Relaxed structures from a DFT study of an O vacancy holding one H in amorphous In-Ga-Zn oxide (In:Ga:Zn = 3:2:1)

They can include metastable forms and reference structures, such as a clean host or a free molecule. Learned potentials proposed many of the starting structures, and made any amorphous part.

A periodic cell (Ga24HIn36O101Zn12, charge -1), relaxed in HSE06:
174
Lattice="13.0886 0 0 0 13.0886 0 0 0 13.0886" pbc="T T T"
O 2.722 0.617 0.021
O 8.313 9.937 0.049
O 3.022 10.762 0.19
O 5.176 2.832 0.334
Ga 7.616 8.257 0.332
O 10.62 0.383 0.428
O 3.839 5.329 0.389
In 12.638 7.314 0.489
O 3.237 8.076 0.568
O 0.054 1.25 0.832
O 10.856 8.342 0.868
O 11.63 5.293 1.01
O 0.48 9.19 1.134
O 5.458 10.315 1.135
In 7.131 11.513 1.101
O 8.053 4.758 1.227
Ga 1.789 1.527 1.321
Ga 8.269 2.853 1.448
Zn 4.689 6.837 1.378
O 5.608 0.065 1.464
In 3.673 12.258 1.465
O 10.074 3.003 1.561
O 10.974 10.896 1.747
Zn 11.516 1.798 1.776
O 2.092 3.282 1.829
In 4.152 3.806 1.796
In 0.608 4.72 1.756
O 7.835 7.604 2.089
Zn 2.107 8.389 2.116
Zn 10.158 12.53 2.248
O 0.741 6.698 2.408
O 5.495 5.345 2.538
Ga 7.264 5.87 2.516
O 2.658 0.618 2.649
In 9.886 8.148 2.704
In 12.629 10.16 2.747
O 8.335 12.006 2.658
In 10.515 4.486 2.849
Zn 4.982 9.616 2.905
Zn 5.927 1.264 3.027
O 12.418 3.602 3.008
O 7.536 2.382 3.057
O 4.116 7.899 3.096
O 11.31 0.607 3.292
O 3.714 11.113 3.27
O 4.555 2.687 3.606
O 10.199 6.307 3.575
O 1.232 9.117 3.705
O 0.517 11.738 3.739
O 11.281 9.118 3.948
O 6.298 10.453 4.122
Ga 12.827 0.221 4.157
O 7.445 5.385 4.272
Ga 7.7 12.084 4.402
In 2.943 1.543 4.528
O 0.818 1.707 4.533
In 0.722 7.119 4.453
O 6.038 13.031 4.457
Ga 0.094 3.417 4.645
O 9.708 3.633 4.704
In 5.755 4.177 4.68
O 1.144 4.922 4.727
O 8.798 8.312 4.727
In 2.141 10.726 4.742
Ga 4.04 7.215 4.815
Ga 4.794 11.703 4.8
Ga 8.393 2.283 4.866
O 8.809 0.445 4.957
O 4.007 5.319 4.989
In 8.979 6.26 5.333
O 3.208 12.757 5.395
In 7.021 9.079 5.467
O 2.441 7.6 5.597
O 6.707 2.593 5.677
O 5.596 7.547 5.702
In 10.251 9.598 5.664
O 8.47 10.919 5.715
O 4.033 10.316 5.812
Ga 2.561 4.681 5.932
O 12.301 0.105 5.961
O 2.617 2.845 6.242
O 12.265 3.236 6.221
O 12.848 7.454 6.206
In 10.238 0.171 6.452
O 10.461 5.539 6.549
O 1.023 10.407 6.533
Ga 10.494 3.692 6.574
H 5.965 4.901 6.707
O 11.081 11.12 6.743
Zn 5.928 1.171 6.765
O 9.391 2.217 6.771
Ga 6.138 6.412 7.123
O 7.902 6.891 7.078
Ga 12.852 11.633 7.113
O 6.044 12.291 7.091
In 0.15 1.624 7.185
Ga 11.53 6.843 7.341
In 1.354 8.449 7.273
Zn 3.029 12.495 7.345
O 10.379 8.327 7.415
Zn 5.058 10.384 7.446
O 2.154 5.543 7.483
O 6.788 9.49 7.5
O 4.161 0.953 7.838
In 7.815 11.398 7.813
O 1.129 12.882 7.768
O 9.155 12.965 8.211
O 11.598 1.102 8.37
In 2.942 2.488 8.533
Zn 0.644 4.815 8.477
In 8.264 8.237 8.632
In 8.649 2.03 8.748
O 0.844 2.917 8.689
O 4.33 4.003 8.705
O 12.228 5.934 8.746
O 5.442 6.877 8.74
O 3.881 11.224 8.742
O 6.562 1.679 8.767
O 10.41 3.702 8.777
O 2.768 8.316 8.796
O 12.923 8.601 8.794
In 3.476 6.09 8.998
In 11.17 9.666 8.994
O 9.141 10.164 9.008
O 12.27 11.477 9.023
O 7.761 3.982 9.177
In 5.329 12.965 9.298
Ga 5.981 3.359 9.57
Ga 9.285 4.867 9.681
O 9.399 6.705 9.713
O 6.821 11.638 9.677
In 10.667 12.72 9.741
Ga 3.193 9.83 9.811
In 0.889 12.516 9.913
O 2.346 0.88 9.981
In 11.672 2.441 9.983
O 1.546 5.667 10.197
In 0.037 7.151 10.234
O 9.755 1.44 10.49
O 7.447 8.659 10.55
O 1.759 10.743 10.553
O 12.459 0.549 10.948
In 5.805 7.433 10.879
O 4.076 6.235 10.987
In 8.013 10.71 11.032
O 10.812 9.06 11.059
O 4.376 9.212 11.109
O 4.856 0.713 11.16
Ga 10.014 7.445 11.314
O 9.878 11.685 11.39
Ga 3.166 1.389 11.524
O 2.881 3.207 11.464
O 12.399 3.609 11.492
Zn 1.208 4.109 11.452
O 9.593 4.577 11.599
O 6.611 5.557 11.67
O 11.628 6.539 11.677
In 4.86 4.242 11.804
O 0.946 8.058 11.888
Zn 9.135 0.595 12.243
In 2.541 6.623 12.286
Ga 11.313 4.802 12.35
O 7.429 12.488 12.398
Ga 8.145 5.304 12.532
In 1.215 10.12 12.48
O 12.64 11.369 12.532
O 8.783 7.058 12.611
Ga 12.274 0.069 12.746
In 6.113 1.097 12.736
In 10.738 10.291 12.866
O 7.936 2.029 12.982
O 0.921 5.498 12.952
Ga 4.374 9.441 12.96
O 5.838 7.928 13.082

A periodic cell (Ga24HIn36O101Zn12, charge +1), relaxed in r2SCAN:
174
Lattice="13.0886 0 0 0 13.0886 0 0 0 13.0886" pbc="T T T"
O 5.07 2.864 0.001
O 2.738 0.6 0.082
O 3.021 10.718 0.236
O 3.787 5.337 0.344
Ga 7.59 8.269 0.302
O 10.566 0.338 0.465
In 12.596 7.293 0.535
O 3.253 8.055 0.671
O 10.771 8.286 0.797
O 13.087 1.177 0.914
O 11.607 5.293 1.018
In 7.169 11.514 1.037
O 7.963 4.784 1.131
O 5.476 10.322 1.136
O 0.483 9.139 1.234
O 5.638 0.068 1.391
Ga 1.73 1.419 1.413
Ga 8.235 2.907 1.438
Zn 4.606 6.799 1.473
In 3.735 12.187 1.498
O 10.037 3.012 1.588
In 4.114 3.714 1.613
O 2.071 3.211 1.711
In 0.607 4.681 1.739
Zn 11.447 1.778 1.81
O 10.831 10.75 1.836
O 7.793 7.669 2.068
Zn 2.13 8.371 2.224
Zn 10.146 12.472 2.266
Ga 7.239 5.932 2.438
O 5.453 5.269 2.486
O 0.797 6.642 2.467
O 8.292 12.046 2.646
O 2.656 0.46 2.668
In 9.867 8.232 2.702
In 10.512 4.531 2.844
In 12.607 10.115 2.799
Zn 5.068 9.638 2.907
Zn 5.955 1.176 2.961
O 7.397 2.531 3.043
O 12.405 3.664 3.038
O 11.225 0.58 3.329
O 4.088 8.011 3.268
O 4.492 2.556 3.434
O 3.827 11.124 3.372
O 10.198 6.363 3.537
O 0.513 11.738 3.646
O 1.306 9.057 3.853
O 11.323 9.058 4.008
Ga 12.81 0.219 4.089
O 0.833 1.704 4.14
O 7.43 5.437 4.186
O 6.318 10.411 4.245
In 5.935 3.95 4.27
Ga 7.734 12.087 4.409
In 2.921 1.398 4.511
In 0.83 7.011 4.526
O 6.065 13.068 4.459
Ga 0.151 3.36 4.618
O 9.699 3.731 4.724
O 8.819 8.305 4.729
In 2.14 10.828 4.691
O 1.312 4.826 4.783
O 8.817 0.472 4.976
Ga 8.482 2.319 4.979
Ga 4.926 11.626 4.992
Ga 3.979 8.058 5.15
In 9.002 6.199 5.293
In 7.023 8.904 5.522
O 3.256 12.613 5.501
O 4.31 4.564 5.565
O 6.762 2.641 5.679
In 10.256 9.628 5.673
O 8.499 10.94 5.717
O 5.559 7.37 5.775
O 4.01 9.899 5.788
O 12.448 0.179 5.929
O 2.468 7.354 5.901
Ga 2.536 4.361 6.07
O 12.354 3.251 6.221
O 12.852 7.449 6.21
O 2.226 2.514 6.272
In 10.338 0.208 6.431
H 4.811 4.615 6.413
Zn 5.946 1.058 6.536
O 1.038 10.503 6.497
O 10.471 5.566 6.588
Ga 10.604 3.727 6.66
O 11.113 11.201 6.694
O 9.477 2.253 6.755
O 5.831 12.116 6.822
O 7.864 6.866 7.036
Ga 12.871 11.708 7.126
In 0.306 1.675 7.225
Ga 6.139 6.213 7.234
In 1.256 8.589 7.264
Ga 11.522 6.886 7.351
O 10.352 8.363 7.431
O 6.763 9.487 7.513
Zn 4.985 10.252 7.529
Zn 3.014 12.61 7.462
In 7.768 11.422 7.707
O 2.471 4.883 7.821
O 4.109 1.119 7.86
O 1.138 12.886 7.863
O 9.144 12.973 8.154
O 11.636 1.074 8.321
O 6.62 1.779 8.358
Ga 6.222 3.739 8.376
Zn 0.623 4.797 8.603
In 8.257 8.233 8.606
In 8.7 1.981 8.732
O 10.559 3.718 8.744
O 12.262 5.972 8.741
O 5.381 6.986 8.748
O 3.866 11.248 8.736
O 2.716 8.434 8.786
O 12.88 8.65 8.794
In 2.96 2.616 8.949
O 0.761 2.9 8.927
In 3.357 6.397 9
In 11.116 9.703 9.016
O 9.082 10.216 8.983
O 12.263 11.474 9.031
In 5.321 0.073 9.24
O 7.905 3.955 9.155
O 4.686 3.796 9.444
O 6.796 11.805 9.543
Ga 9.42 4.881 9.626
O 9.42 6.721 9.683
In 10.658 12.724 9.711
Ga 3.179 9.915 9.875
In 11.783 2.417 9.969
In 0.862 12.503 9.974
O 2.39 0.799 10.072
O 1.516 5.778 10.221
In 13.046 7.23 10.275
O 9.78 1.447 10.484
O 7.416 8.707 10.516
O 1.727 10.743 10.633
In 5.802 7.45 10.871
In 7.973 10.769 10.928
O 12.444 0.533 10.994
O 4.011 6.325 10.975
O 4.893 0.908 11.082
O 10.794 9.045 11.051
O 4.356 9.227 11.132
O 2.791 3.201 11.272
Ga 9.977 7.439 11.332
O 9.86 11.697 11.37
Zn 1.137 4.166 11.473
O 6.527 5.402 11.46
Ga 3.171 1.38 11.616
O 12.373 3.592 11.556
In 4.696 4.336 11.583
O 9.567 4.558 11.554
O 11.583 6.52 11.686
O 0.896 8.094 11.944
Zn 9.151 0.595 12.22
In 2.494 6.684 12.326
O 7.411 12.486 12.305
Ga 11.254 4.783 12.368
Ga 8.043 5.24 12.406
O 8.64 7.014 12.51
In 1.177 10.128 12.571
O 12.576 11.335 12.63
In 6.144 1.106 12.684
Ga 12.228 0.045 12.784
In 10.659 10.272 12.875
O 7.95 2.035 12.981
O 0.891 5.513 12.953
Ga 4.376 9.404 12.992
O 5.811 7.884 13.067
O 8.306 9.941 13.085

A periodic cell (Ga24HIn36O101Zn12, charge +1), relaxed in HSE06:
174
Lattice="13.0886 0 0 0 13.0886 0 0 0 13.0886" pbc="T T T"
O 2.749 0.608 0.108
O 3.786 5.331 0.347
Ga 7.587 8.273 0.303
O 3.007 10.715 0.254
O 10.567 0.346 0.433
In 12.589 7.301 0.526
O 3.256 8.051 0.675
O 10.777 8.298 0.825
O 13.087 1.169 0.886
O 11.624 5.305 1.017
In 7.159 11.511 1.026
O 7.953 4.781 1.12
O 5.475 10.318 1.132
O 0.475 9.133 1.227
O 5.625 0.06 1.383
Ga 1.717 1.427 1.417
Ga 8.248 2.915 1.432
Zn 4.609 6.793 1.472
In 3.72 12.193 1.501
O 10.048 3.032 1.595
In 4.115 3.708 1.605
O 2.071 3.219 1.703
In 0.626 4.706 1.747
Zn 11.423 1.748 1.761
O 10.925 10.818 1.761
O 7.794 7.651 2.064
Zn 2.118 8.365 2.226
Zn 10.141 12.465 2.254
Ga 7.249 5.912 2.448
O 5.46 5.258 2.484
O 0.826 6.645 2.495
O 8.293 12.004 2.637
O 2.636 0.457 2.667
In 9.852 8.18 2.704
In 12.605 10.112 2.796
In 10.545 4.512 2.876
Zn 5.055 9.65 2.907
Zn 5.957 1.169 2.958
O 7.405 2.523 3.028
O 12.447 3.738 3.077
O 11.226 0.582 3.304
O 4.086 8.018 3.284
O 4.488 2.551 3.421
O 3.812 11.135 3.372
O 10.129 6.327 3.535
O 0.488 11.732 3.675
O 1.292 9.07 3.852
O 11.247 9.111 3.965
Ga 12.796 0.228 4.088
O 0.823 1.709 4.114
O 7.425 5.41 4.196
O 6.309 10.401 4.249
In 5.937 3.927 4.261
Ga 7.736 12.075 4.4
O 6.074 13.044 4.441
In 2.903 1.388 4.496
In 0.881 7.008 4.546
Ga 0.193 3.371 4.641
O 9.719 3.694 4.724
In 2.131 10.833 4.689
O 1.349 4.838 4.822
O 8.802 8.286 4.759
O 8.827 0.459 4.97
Ga 8.491 2.302 4.968
Ga 4.921 11.627 4.985
Ga 3.992 8.081 5.161
In 8.969 6.201 5.314
In 7.018 8.92 5.527
O 3.259 12.622 5.5
O 4.346 4.536 5.583
O 6.771 2.615 5.652
In 10.241 9.628 5.672
O 8.487 10.93 5.716
O 5.565 7.388 5.797
O 4.019 9.922 5.784
O 12.443 0.209 5.931
O 2.476 7.405 5.915
Ga 2.575 4.341 6.091
O 2.216 2.506 6.23
O 12.369 3.255 6.228
O 12.858 7.468 6.191
In 10.337 0.205 6.425
H 4.851 4.567 6.424
Zn 5.973 1.052 6.547
O 1.038 10.513 6.499
Ga 10.611 3.721 6.641
O 10.473 5.563 6.558
O 11.117 11.222 6.627
O 9.487 2.244 6.759
O 5.847 12.128 6.821
O 7.861 6.847 7.077
Ga 12.861 11.717 7.108
In 0.305 1.679 7.238
Ga 6.128 6.222 7.259
Ga 11.528 6.88 7.318
In 1.237 8.608 7.272
O 10.378 8.369 7.421
O 6.772 9.493 7.511
Zn 4.996 10.275 7.525
Zn 3.011 12.621 7.47
In 7.777 11.417 7.707
O 2.499 4.906 7.822
O 4.094 1.118 7.915
O 1.125 12.887 7.868
O 9.153 12.965 8.143
O 11.643 1.088 8.333
O 6.626 1.777 8.362
Ga 6.219 3.74 8.406
Zn 0.647 4.799 8.588
In 8.25 8.235 8.613
In 8.7 1.978 8.717
O 10.564 3.734 8.743
O 12.295 5.993 8.706
O 3.872 11.246 8.744
O 5.357 6.991 8.766
O 2.693 8.441 8.791
O 12.887 8.663 8.821
O 0.793 2.902 8.915
In 2.962 2.593 9.019
In 3.341 6.422 9.013
In 11.115 9.689 9.031
O 9.087 10.197 8.97
O 12.232 11.472 9.003
O 7.91 3.935 9.173
In 5.335 0.075 9.254
O 4.695 3.754 9.487
O 6.81 11.81 9.537
Ga 9.415 4.876 9.631
O 9.413 6.718 9.684
In 10.655 12.731 9.702
Ga 3.172 9.921 9.876
In 11.766 2.42 9.968
In 0.839 12.49 9.969
O 2.353 0.789 10.113
O 1.511 5.777 10.221
In 13.056 7.221 10.268
O 9.771 1.447 10.462
O 7.392 8.715 10.503
O 1.726 10.752 10.636
In 5.787 7.455 10.878
In 7.971 10.765 10.922
O 12.428 0.528 10.976
O 3.998 6.324 10.982
O 4.886 0.875 11.101
O 10.771 9.045 11.056
O 4.338 9.228 11.141
O 2.789 3.184 11.291
Ga 9.975 7.43 11.325
O 9.851 11.689 11.345
O 12.364 3.604 11.537
Zn 1.137 4.17 11.479
O 6.516 5.415 11.471
Ga 3.169 1.361 11.635
In 4.693 4.34 11.592
O 9.569 4.583 11.563
O 11.589 6.53 11.68
O 0.897 8.089 11.942
Zn 9.138 0.595 12.202
In 2.495 6.689 12.338
O 7.403 12.483 12.306
Ga 11.262 4.796 12.371
Ga 8.038 5.258 12.406
O 8.639 7.027 12.507
In 1.177 10.122 12.567
O 12.587 11.329 12.559
In 6.138 1.104 12.692
Ga 12.228 0.028 12.764
In 10.667 10.273 12.858
O 7.94 2.018 12.998
O 0.899 5.522 12.962
Ga 4.367 9.407 12.997
O 5.07 2.866 13.085
O 5.813 7.889 13.064
O 8.297 9.942 13.081

A periodic cell (Ga24HIn36O101Zn12, charge +1), relaxed in r2SCAN:
174
Lattice="13.0886 0 0 0 13.0886 0 0 0 13.0886" pbc="T T T"
O 5.136 2.919 0.019
O 2.794 0.656 0.122
Ga 7.563 8.329 0.282
O 3.003 10.793 0.276
O 3.793 5.387 0.386
O 10.565 0.316 0.536
In 12.608 7.333 0.506
O 3.242 8.099 0.688
O 10.764 8.306 0.718
O 0.035 1.261 0.9
O 11.668 5.358 1.044
O 8.114 4.819 1.143
In 7.136 11.525 1.074
O 0.454 9.164 1.238
O 5.466 10.321 1.189
Ga 1.768 1.504 1.396
Ga 8.373 2.935 1.36
Zn 4.731 6.832 1.442
O 5.64 0.123 1.496
O 10.183 3.072 1.472
In 4.21 3.786 1.634
In 3.713 12.266 1.569
O 2.143 3.259 1.836
In 0.685 4.716 1.766
Zn 11.505 1.794 1.869
O 10.761 10.66 1.949
O 7.751 7.842 2.066
Zn 2.112 8.372 2.212
Zn 10.166 12.466 2.321
O 5.678 5.315 2.357
Ga 7.548 6.014 2.506
O 0.772 6.674 2.483
In 9.824 8.392 2.619
O 8.303 12.02 2.65
O 2.559 0.556 2.753
In 10.596 4.598 2.779
In 12.621 10.113 2.865
O 7.598 2.49 2.955
Zn 5.058 9.64 2.988
Zn 6.048 1.282 3.051
O 12.473 3.622 3.052
O 9.658 6.34 3.217
O 4.209 7.914 3.206
O 11.357 0.555 3.339
O 4.611 2.67 3.449
O 3.849 11.153 3.37
O 1.293 9.08 3.817
O 0.518 11.705 3.814
O 11.347 8.906 4.012
Ga 12.858 0.201 4.263
In 5.745 4.315 4.315
O 7.315 5.668 4.308
O 6.412 10.48 4.269
Ga 7.712 12.124 4.399
In 0.736 7.056 4.531
O 6.052 0.068 4.585
In 3.037 1.499 4.559
O 9.803 3.808 4.615
O 8.821 0.58 4.739
Ga 8.575 2.411 4.679
Ga 0.114 3.41 4.704
O 0.851 1.676 4.783
O 8.788 8.392 4.774
In 2.226 10.747 4.75
O 1.213 4.869 4.859
O 4.039 5.34 4.913
Ga 4.006 7.252 4.921
Ga 4.93 11.631 5.044
In 8.987 6.277 5.311
O 6.899 2.931 5.402
In 6.913 8.857 5.494
O 3.279 12.693 5.493
In 10.29 9.554 5.699
O 2.408 7.435 5.795
O 4.046 10.078 5.795
O 8.756 11.251 5.758
Ga 2.716 4.599 5.938
O 5.51 7.405 5.928
O 12.195 0.031 6.035
O 3.038 2.793 6.248
O 12.787 7.538 6.216
In 10.092 0.045 6.289
O 12.306 3.293 6.297
H 6.882 2.796 6.391
O 10.534 5.6 6.465
O 9.454 2.265 6.635
Ga 10.547 3.754 6.628
O 1.146 10.539 6.614
Zn 5.771 0.8 6.722
O 5.878 11.956 6.835
O 11.194 10.892 6.931
O 7.866 6.819 7.09
In 0.103 1.625 7.232
Ga 12.866 11.651 7.209
Ga 6.13 6.191 7.282
In 1.263 8.567 7.262
Ga 11.525 6.878 7.397
Zn 2.928 12.432 7.389
O 10.28 8.287 7.483
O 6.827 9.469 7.484
Zn 4.968 10.121 7.495
O 2.47 5.134 7.665
O 6.662 2.153 7.798
In 7.741 11.407 7.758
O 1.104 12.934 7.849
O 4.191 0.82 7.968
O 9.089 13.027 8.133
Ga 6.16 3.926 8.383
O 11.596 1.171 8.478
Zn 0.709 4.766 8.502
In 8.666 2.062 8.628
In 3.083 2.508 8.617
In 8.265 8.232 8.624
O 1.005 2.867 8.68
O 10.396 3.742 8.728
O 12.29 5.889 8.717
O 3.801 11.104 8.75
O 5.387 7.029 8.789
O 2.645 8.38 8.833
O 12.84 8.599 8.781
In 3.375 6.378 9.024
In 11.115 9.732 8.969
O 9.071 10.267 9.023
O 12.274 11.535 9.126
O 7.785 3.932 9.325
O 4.606 3.769 9.42
O 6.744 11.819 9.595
In 4.94 12.749 9.561
Ga 9.305 4.898 9.693
O 9.391 6.727 9.739
In 10.608 12.75 9.706
Ga 3.059 9.83 9.927
In 0.842 12.603 10.008
O 2.505 0.741 10.077
In 11.573 2.467 10.088
O 1.518 5.73 10.2
In 13.062 7.176 10.255
O 9.665 1.457 10.467
O 7.391 8.742 10.518
O 1.682 10.797 10.66
In 5.786 7.48 10.888
O 4.001 6.334 10.999
O 10.761 9.105 11.036
In 7.967 10.785 10.958
O 12.425 0.601 11.063
O 4.909 0.923 11.161
O 4.3 9.258 11.169
Ga 9.982 7.491 11.368
O 9.839 11.767 11.405
O 2.781 3.238 11.453
O 12.355 3.656 11.538
Zn 1.139 4.188 11.459
O 6.499 5.43 11.498
Ga 3.177 1.452 11.628
In 4.668 4.345 11.595
O 9.558 4.572 11.598
O 11.582 6.542 11.688
O 0.907 8.116 11.918
Zn 9.143 0.559 12.246
O 7.36 12.491 12.346
Ga 11.241 4.821 12.409
Ga 8.023 5.281 12.434
In 2.505 6.712 12.362
O 8.615 7.057 12.517
In 1.166 10.163 12.597
O 12.558 11.369 12.74
Ga 12.229 0.086 12.834
In 6.16 1.138 12.767
O 7.995 2.043 12.944
In 10.655 10.307 12.89
O 0.898 5.537 12.964
O 5.792 7.939 13.044
Ga 4.345 9.46 13.033
O 8.314 9.987 13.077

A periodic cell (Ga24HIn36O101Zn12, charge +1), relaxed in HSE06:
174
Lattice="13.0886 0 0 0 13.0886 0 0 0 13.0886" pbc="T T T"
O 5.129 2.918 0.011
O 8.299 9.966 -0.001
O 2.784 0.666 0.138
Ga 7.592 8.298 0.3
O 3.002 10.799 0.291
O 3.779 5.38 0.37
O 10.564 0.383 0.508
In 12.597 7.349 0.494
O 3.222 8.108 0.665
O 10.774 8.332 0.79
O 0.037 1.243 0.9
O 11.665 5.376 1.036
O 8.055 4.796 1.109
In 7.13 11.51 1.077
O 0.447 9.173 1.221
O 5.472 10.299 1.195
Ga 1.756 1.514 1.404
Ga 8.384 2.922 1.35
Zn 4.659 6.849 1.422
O 5.624 0.11 1.489
O 10.18 3.115 1.5
In 4.182 3.768 1.614
In 3.694 12.283 1.575
Zn 11.506 1.811 1.848
O 2.127 3.276 1.803
In 0.68 4.74 1.757
O 10.916 10.828 1.811
O 7.849 7.695 2.054
Zn 2.079 8.375 2.204
Zn 10.162 12.509 2.303
O 5.57 5.321 2.396
Ga 7.349 5.937 2.409
O 0.803 6.674 2.499
O 8.308 11.987 2.648
In 9.88 8.264 2.683
O 2.586 0.597 2.755
In 10.631 4.599 2.823
In 12.63 10.179 2.833
O 7.621 2.433 2.933
Zn 6.032 1.275 3.046
Zn 5.014 9.66 2.997
O 12.513 3.64 3.052
O 4.182 7.919 3.201
O 11.362 0.593 3.338
O 4.62 2.693 3.44
O 3.818 11.175 3.374
O 10.158 6.401 3.536
O 1.258 9.099 3.811
O 0.535 11.742 3.819
O 11.257 9.146 3.992
O 7.463 5.51 4.179
Ga 12.847 0.221 4.274
O 6.384 10.481 4.264
In 5.748 4.303 4.356
Ga 7.704 12.112 4.394
In 0.763 7.045 4.535
O 6.053 0.057 4.577
In 3.038 1.502 4.571
Ga 8.58 2.369 4.641
O 9.859 3.704 4.611
Ga 0.144 3.411 4.705
O 8.828 0.544 4.755
O 0.866 1.679 4.785
O 8.756 8.386 4.774
In 2.205 10.745 4.757
O 1.247 4.861 4.884
Ga 4.009 7.256 4.919
O 4.073 5.346 4.957
Ga 4.914 11.648 5.043
In 8.981 6.303 5.319
O 6.931 2.93 5.394
In 6.91 8.901 5.501
O 3.291 12.714 5.514
In 10.236 9.594 5.712
O 2.414 7.481 5.781
O 4.031 10.103 5.792
O 8.705 11.225 5.773
O 5.56 7.386 5.856
O 12.183 0.049 6.045
Ga 2.746 4.582 5.962
O 3.112 2.791 6.244
O 12.784 7.504 6.199
In 10.086 0.041 6.315
O 12.316 3.286 6.286
H 6.905 2.767 6.376
Ga 10.542 3.713 6.544
O 10.442 5.551 6.543
O 1.109 10.532 6.605
O 9.471 2.223 6.658
Zn 5.757 0.793 6.761
O 5.887 11.958 6.841
O 11.16 10.927 6.938
O 7.853 6.826 7.086
Ga 12.846 11.657 7.213
In 0.079 1.626 7.261
Ga 6.119 6.207 7.284
In 1.228 8.569 7.257
Ga 11.501 6.843 7.363
Zn 2.92 12.45 7.411
O 10.291 8.286 7.458
O 6.814 9.469 7.487
Zn 4.96 10.146 7.489
O 2.483 5.195 7.654
O 6.681 2.161 7.775
In 7.737 11.399 7.776
O 1.086 12.927 7.862
O 4.199 0.798 8.03
O 9.086 13.01 8.147
Ga 6.161 3.916 8.38
O 11.604 1.17 8.517
Zn 0.729 4.782 8.483
In 8.679 2.068 8.626
O 1.058 2.887 8.613
In 8.257 8.227 8.614
In 3.095 2.476 8.661
O 12.311 5.915 8.695
O 10.4 3.71 8.766
O 5.367 7.045 8.783
O 2.622 8.399 8.824
O 12.841 8.624 8.795
O 3.81 11.106 8.77
In 3.363 6.419 9.024
In 11.107 9.729 8.96
O 9.063 10.233 9.015
O 12.253 11.531 9.131
O 7.787 3.931 9.314
O 4.624 3.721 9.433
O 6.753 11.787 9.614
In 4.96 12.713 9.592
Ga 9.314 4.887 9.673
O 9.384 6.718 9.714
In 10.602 12.748 9.714
Ga 3.057 9.831 9.93
In 0.812 12.594 10.023
O 2.446 0.765 10.098
In 11.525 2.457 10.13
O 1.514 5.747 10.204
In 13.06 7.185 10.242
O 9.639 1.438 10.463
O 7.382 8.722 10.506
O 1.702 10.812 10.666
In 5.781 7.475 10.899
O 3.995 6.335 10.991
O 10.736 9.106 11.038
In 7.974 10.754 10.969
O 12.409 0.612 11.064
O 4.877 0.86 11.195
O 4.295 9.252 11.18
Ga 9.97 7.484 11.326
O 9.823 11.75 11.397
O 2.783 3.235 11.455
O 12.35 3.666 11.534
Zn 1.139 4.195 11.458
O 6.485 5.432 11.495
Ga 3.156 1.443 11.638
In 4.659 4.344 11.588
O 9.567 4.584 11.591
O 11.58 6.566 11.679
O 0.901 8.121 11.908
Zn 9.12 0.547 12.24
In 2.494 6.716 12.342
Ga 11.252 4.845 12.402
Ga 8.025 5.277 12.4
O 7.349 12.475 12.361
O 8.63 7.046 12.497
In 1.175 10.167 12.59
O 12.585 11.381 12.623
Ga 12.222 0.08 12.831
In 6.146 1.126 12.775
O 7.973 2.031 12.948
In 10.681 10.31 12.874
O 0.894 5.558 12.964
Ga 4.34 9.469 13.038
O 5.815 7.92 13.067
